Relaxed point defects in TaHf4Ge3 (I4/mcm)

Each is one defect in a periodic cell, named by the atoms that it adds and removes. Nearby atoms may have rearranged, and its site needn't be the most stable one. Unless it was free, the lattice is the bulk crystal's, which may come from another functional.

One Hf vacancy (Ge18Hf23Ta6), relaxed in r2SCAN:
47
Lattice="0 10.4703 0 5.2352 -5.2352 8.0171 20.9406 0 16.0341" pbc="T T T"
Hf 2.302 0.841 2.666
Hf 2.938 6.073 2.653
Ta 5.222 0.036 4.005
Ge 5.233 5.241 4.018
Hf 6.042 2.942 5.344
Ge 3.539 1.674 5.353
Hf 4.461 7.557 5.434
Ta 5.229 0.039 6.673
Ge 5.278 5.287 6.718
Hf 7.997 -1.001 8.017
Ge 6.946 1.639 8.017
Hf 9.674 2.305 8.017
Hf 7.532 4.36 8.017
Ge 8.8 6.835 8.017
Ge 10.419 -0.028 9.334
Ta 10.498 5.214 9.349
Hf 9.664 -2.309 10.701
Hf 12.754 -0.838 10.669
Hf 11.278 2.284 10.68
Ge 8.789 3.573 10.715
Hf 13.429 4.412 10.676
Ge 12.172 6.897 10.692
Ta 15.692 0.036 12.029
Ge 14.024 -1.662 13.336
Hf 14.899 2.926 13.35
Ge 12.175 3.595 13.271
Hf 12.772 0.841 13.368
Ge 17.407 1.662 13.359
Hf 13.408 6.073 13.381
Hf 16.513 7.519 13.372
Ta 15.733 -0.021 14.702
Ge 15.654 5.207 14.717
Ge 17.417 -1.674 16.034
Hf 18.638 0.817 16.034
Hf 16.525 2.929 16.034
Ge 19.276 3.581 16.034
Hf 17.952 6.076 16.034
Hf 20.142 8.17 16.034
Ge 20.983 0.051 17.333
Ta 20.934 5.274 17.378
Hf 20.166 2.322 18.617
Ge 19.244 -3.561 18.699
Hf 21.747 -2.293 18.707
Ge 22.645 3.595 18.797
Ge 20.939 0.006 20.033
Hf 23.225 -0.838 21.399
Hf 23.899 4.412 21.392

One Ta vacancy (Ge18Hf24Ta5), relaxed in r2SCAN:
47
Lattice="0 10.4703 0 5.2352 -5.2352 8.0171 20.9406 0 16.0341" pbc="T T T"
Hf 2.296 0.821 2.679
Hf 2.959 6.068 2.687
Ta 5.235 0 4.089
Hf 6.069 2.95 5.341
Hf 4.401 7.521 5.341
Ge 3.578 1.657 5.404
Ge 6.892 8.813 5.404
Ge 5.235 5.235 6.684
Ta 5.235 0 6.834
Hf 6.068 -2.959 8.003
Hf 8.194 -0.833 8.003
Hf 9.649 2.296 8.011
Hf 7.531 4.414 8.011
Ge 8.811 6.894 7.999
Ge 6.899 1.664 8.051
Ge 10.47 0 9.353
Ta 10.47 5.235 9.353
Hf 9.649 -2.296 10.696
Hf 12.746 -0.833 10.704
Hf 11.292 2.296 10.696
Ge 8.811 3.576 10.708
Hf 13.41 4.414 10.696
Ge 12.129 6.894 10.708
Ge 10.47 0 12.023
Ge 14.049 -1.657 13.303
Ge 17.362 1.657 13.303
Hf 12.756 0.834 13.365
Hf 14.872 2.95 13.365
Hf 13.42 6.069 13.359
Hf 16.539 7.521 13.365
Ta 15.705 0 14.617
Ge 15.705 5.235 14.701
Ge 17.364 -1.659 16.016
Hf 18.645 0.821 16.028
Hf 16.527 2.939 16.028
Hf 17.981 6.068 16.02
Hf 20.108 8.194 16.02
Ge 19.277 3.572 16.068
Ge 20.941 0 17.37
Ge 19.277 -3.572 18.673
Hf 21.773 -2.276 18.721
Hf 20.108 2.276 18.721
Ge 22.604 3.572 18.673
Ta 20.941 5.235 19.889
Ge 20.941 0 20.04
Hf 23.226 -0.834 21.376
Hf 23.89 4.401 21.382

One Ge vacancy (Ge17Hf24Ta6), relaxed in r2SCAN:
47
Lattice="0 10.4703 0 5.2352 -5.2352 8.0171 20.9406 0 16.0341" pbc="T T T"
Hf 2.261 0.808 2.645
Hf 2.939 6.068 2.674
Ge 5.235 5.235 4.027
Ge 3.559 1.676 5.345
Hf 6.06 2.937 5.338
Hf 4.41 7.534 5.338
Ge 6.911 8.794 5.345
Ta 5.235 0 6.685
Ge 5.235 5.235 6.746
Hf 6.043 -2.974 8.044
Hf 8.175 -0.833 8.015
Ge 6.903 1.68 8.026
Hf 9.638 2.296 8.015
Hf 7.496 4.427 8.044
Ge 8.79 6.903 8.026
Ge 10.47 0 9.353
Ta 10.47 5.235 9.353
Hf 9.638 -2.296 10.692
Hf 12.766 -0.833 10.692
Hf 11.303 2.296 10.692
Ge 8.79 3.567 10.681
Hf 13.445 4.427 10.662
Ge 12.15 6.903 10.681
Ta 10.47 5.235 12.021
Ge 14.03 -1.676 13.362
Hf 12.769 0.825 13.355
Ge 17.381 1.676 13.362
Hf 14.88 2.937 13.368
Hf 13.407 6.06 13.368
Hf 16.531 7.534 13.368
Ta 15.705 0 14.702
Ge 15.705 5.235 14.68
Ge 17.386 -1.668 16.043
Hf 16.538 2.939 16.032
Ge 19.273 3.555 16.043
Hf 18.001 6.068 16.032
Hf 18.68 0.808 16.061
Hf 20.132 8.209 16.061
Ta 20.941 5.235 17.37
Ge 19.273 -3.555 18.698
Hf 21.749 -2.261 18.679
Hf 20.132 2.261 18.679
Ge 22.608 3.555 18.698
Ge 20.941 0 19.977
Ta 20.941 5.235 20.038
Hf 23.239 -0.825 21.385
Hf 23.877 4.41 21.372
